Relaxed structures: Fm-3m Au(100) on P4/nmm PrOCl(001)

2 cells of Au(100) on 1 of PrOCl(001), with [010] along [100]; the film is strained by −1.1% and −1.1% in the plane and +1.7% along its normal. The learned potential PET-MAD placed the film on the substrate, for up to three pairs of terminations. DFT then relaxed up to 6 Å on each side of the interface, with the rest of the substrate held and the rest of the film rigid, and the same atoms of each slab alone.

The interface (Au12Cl6O6Pr6), relaxed in r2SCAN+rVV10:
30
Lattice="4.0679 0 0 0 4.0679 0 0 0 46.08" pbc="T T F"
Cl 2.034 0.002 6.971
Pr 0.004 2.033 8.395
O 0.006 0.001 9.624
O 2.038 2.034 9.621
Pr 2.035 0.001 10.845
Cl 0 2.034 12.218
Cl 2.034 0 13.966
Pr 0 2.034 15.295
O 0 0 16.494
O 2.034 2.034 16.494
Pr 2.034 0 17.693
Cl 0 2.034 19.022
Cl 2.034 0 20.77
Pr 4.061 2.032 22.103
O 2.026 2.032 23.305
O 4.061 4.066 23.305
Pr 2.026 4.065 24.508
Cl 4.056 2.033 25.824
Au 1.717 0.153 28.639
Au 3.739 2.195 28.668
Au 3.748 0.154 30.727
Au 1.711 2.186 30.728
Au 1.709 0.15 32.843
Au 3.744 2.184 32.819
Au 3.743 0.149 34.92
Au 1.709 2.183 34.92
Au 1.702 0.141 37.024
Au 3.736 2.175 37.024
Au 3.737 0.141 39.106
Au 1.703 2.175 39.106

The strained slab of Fm-3m Au(100) alone (Au12), relaxed in r2SCAN+rVV10:
12
Lattice="4.0679 0 0 0 4.0679 0 0 0 24" pbc="T T F"
Au 1.701 0.151 6.767
Au 3.735 2.185 6.767
Au 3.733 0.151 8.849
Au 1.699 2.185 8.849
Au 1.699 0.151 10.952
Au 3.733 2.185 10.952
Au 3.736 0.153 13.047
Au 1.702 2.187 13.047
Au 1.696 0.144 15.151
Au 3.73 2.178 15.151
Au 3.731 0.145 17.233
Au 1.697 2.179 17.233
